Relaxed structures: Pm-3m YPt3(100) on Fm-3m Rh(100)

2 cells of YPt3(100) on 5 of Rh(100), with [01-1] along [01-3]; the film is strained by +3.8% and +3.8% in the plane and −3.9% along its normal. The learned potential PET-MAD placed the film on the substrate, for up to three pairs of terminations. DFT then relaxed up to 6 Å on each side of the interface, with the rest of the substrate held and the rest of the film rigid, and the same atoms of each slab alone.

The interface (18 Pt, 35 Rh and 6 Y atoms), relaxed in r2SCAN+rVV10:
59
Lattice="2.6831 5.3662 0 -5.3662 2.6831 0 0 0 38.4" pbc="T T F"
Rh -5.361 2.68 7.576
Rh -2.678 2.68 7.576
Rh 0.005 2.68 7.576
Rh -2.678 5.363 7.576
Rh 0.005 5.363 7.576
Rh -1.34 1.339 9.384
Rh -4.023 4.022 9.384
Rh -1.34 4.022 9.384
Rh 1.343 4.022 9.384
Rh -1.34 6.706 9.384
Rh -5.366 2.683 11.278
Rh -2.683 2.683 11.278
Rh 0.001 2.683 11.278
Rh -2.683 5.366 11.278
Rh 0.001 5.366 11.278
Rh -1.342 1.342 13.172
Rh -4.025 4.025 13.172
Rh -1.342 4.025 13.172
Rh 1.342 4.025 13.172
Rh -1.342 6.708 13.172
Rh -5.362 2.685 15.073
Rh -2.681 2.679 15.073
Rh 0 2.683 15.055
Rh -2.686 5.37 15.073
Rh -0.004 5.363 15.073
Rh -1.341 1.343 16.953
Rh -4.028 4.025 16.953
Rh -1.339 4.023 16.953
Rh 1.34 4.021 16.953
Rh -1.342 6.707 16.969
Rh -2.68 2.649 18.824
Rh -5.333 2.686 18.824
Rh -0.001 2.682 18.843
Rh -2.687 5.399 18.824
Rh -0.034 5.362 18.824
Pt -1.368 1.325 20.763
Pt -4.01 3.998 20.762
Pt -1.358 4.049 20.763
Pt 1.365 4.038 20.762
Y -1.343 6.707 22.412
Y -0.003 2.679 22.976
Pt -2.686 4.022 23.057
Pt 1.339 5.363 23.057
Pt -2.079 1.985 24.819
Pt -4.674 3.287 24.819
Pt -0.697 4.755 24.819
Pt -3.294 6.057 24.819
Y -0.004 2.679 26.779
Pt -2.685 4.021 26.765
Pt 1.34 5.362 26.765
Y -1.346 6.704 26.779
Pt -2.012 2.01 28.775
Pt -4.695 3.353 28.773
Pt -0.67 4.694 28.773
Pt -3.354 6.034 28.775
Pt -2.684 4.023 30.545
Pt 1.341 5.365 30.545
Y -0.003 2.681 30.816
Y -1.345 6.705 30.816

The strained slab of Pm-3m YPt3(100) alone (18 Pt and 6 Y atoms), relaxed in r2SCAN+rVV10:
24
Lattice="2.6831 5.3662 0 -5.3662 2.6831 0 0 0 23.04" pbc="T T F"
Pt -2.018 2 6.635
Pt -4.702 3.344 6.635
Pt -0.677 4.686 6.635
Pt -3.36 6.024 6.635
Y -0.007 2.672 8.473
Pt -2.69 4.013 8.516
Pt 1.335 5.354 8.516
Y -1.348 6.697 8.473
Pt -2.019 2 10.445
Pt -4.702 3.343 10.445
Pt -0.678 4.685 10.445
Pt -3.361 6.024 10.445
Y -0.008 2.671 12.381
Pt -2.689 4.013 12.367
Pt 1.336 5.354 12.367
Y -1.35 6.696 12.381
Pt -2.017 2.002 14.377
Pt -4.699 3.345 14.376
Pt -0.674 4.686 14.376
Pt -3.358 6.026 14.377
Pt -2.688 4.015 16.147
Pt 1.337 5.357 16.147
Y -0.008 2.673 16.419
Y -1.349 6.697 16.419

The interface (18 Pt, 35 Rh and 6 Y atoms), relaxed in r2SCAN+rVV10:
59
Lattice="2.6831 5.3662 0 -5.3662 2.6831 0 0 0 38.4" pbc="T T F"
Rh -5.361 2.68 7.577
Rh -2.678 2.68 7.577
Rh 0.005 2.68 7.577
Rh -2.678 5.363 7.577
Rh 0.005 5.363 7.577
Rh -1.34 1.339 9.385
Rh -4.023 4.022 9.385
Rh -1.34 4.022 9.385
Rh 1.343 4.022 9.385
Rh -1.34 6.706 9.385
Rh -5.366 2.683 11.278
Rh -2.683 2.683 11.278
Rh 0.001 2.683 11.278
Rh -2.683 5.366 11.278
Rh 0.001 5.366 11.278
Rh -1.342 1.342 13.173
Rh -4.025 4.025 13.173
Rh -1.342 4.025 13.173
Rh 1.342 4.025 13.173
Rh -1.342 6.708 13.173
Rh 0 0.001 15.087
Rh -2.686 2.692 15.063
Rh -0.007 2.682 15.062
Rh -2.676 5.371 15.063
Rh 0.003 5.36 15.062
Rh -1.355 1.388 16.948
Rh -3.982 4.042 16.95
Rh 1.296 4.014 16.948
Rh -1.326 6.665 16.95
Rh -1.341 4.028 17.035
Rh 0 0.001 18.609
Rh -2.709 2.671 18.858
Rh 0.014 2.659 18.863
Rh -2.704 5.396 18.86
Rh 0.028 5.388 18.866
Y -1.351 4.061 21.096
Y -0.007 0.056 21.184
Pt -2.694 1.379 21.192
Pt 1.337 2.735 21.191
Pt -0.688 2.076 23.107
Pt -3.345 3.409 23.104
Pt 0.646 4.732 23.104
Pt -2.012 6.067 23.102
Y -0.008 0.047 25.049
Pt -2.691 1.389 25.05
Pt 1.333 2.729 25.05
Y -1.35 4.074 25.065
Pt -0.681 2.062 26.98
Pt -3.361 3.399 26.979
Pt 0.664 4.741 26.979
Pt -2.023 6.086 26.98
Pt -2.692 1.389 28.931
Pt 1.332 2.73 28.931
Y -0.005 0.05 28.959
Y -1.347 4.075 28.959
Pt -0.68 2.063 30.798
Pt -3.357 3.4 30.798
Pt 0.667 4.742 30.798
Pt -2.021 6.087 30.798

The strained slab of Pm-3m YPt3(100) alone (18 Pt and 6 Y atoms), relaxed in r2SCAN+rVV10:
24
Lattice="2.6831 5.3662 0 -5.3662 2.6831 0 0 0 23.04" pbc="T T F"
Y -0.012 0.063 6.714
Y -1.354 4.086 6.714
Pt -2.694 1.404 6.963
Pt 1.33 2.745 6.963
Pt -0.682 2.074 8.704
Pt -3.365 3.416 8.704
Pt 0.66 4.757 8.703
Pt -2.023 6.099 8.703
Y -0.011 0.062 10.67
Pt -2.694 1.403 10.667
Pt 1.33 2.744 10.667
Y -1.353 4.087 10.67
Pt -0.684 2.075 12.599
Pt -3.364 3.413 12.599
Pt 0.661 4.755 12.599
Pt -2.026 6.1 12.599
Y -0.008 0.064 14.579
Pt -2.695 1.402 14.551
Pt 1.33 2.744 14.551
Y -1.35 4.088 14.579
Pt -0.682 2.076 16.418
Pt -3.36 3.414 16.418
Pt 0.664 4.756 16.418
Pt -2.024 6.101 16.418
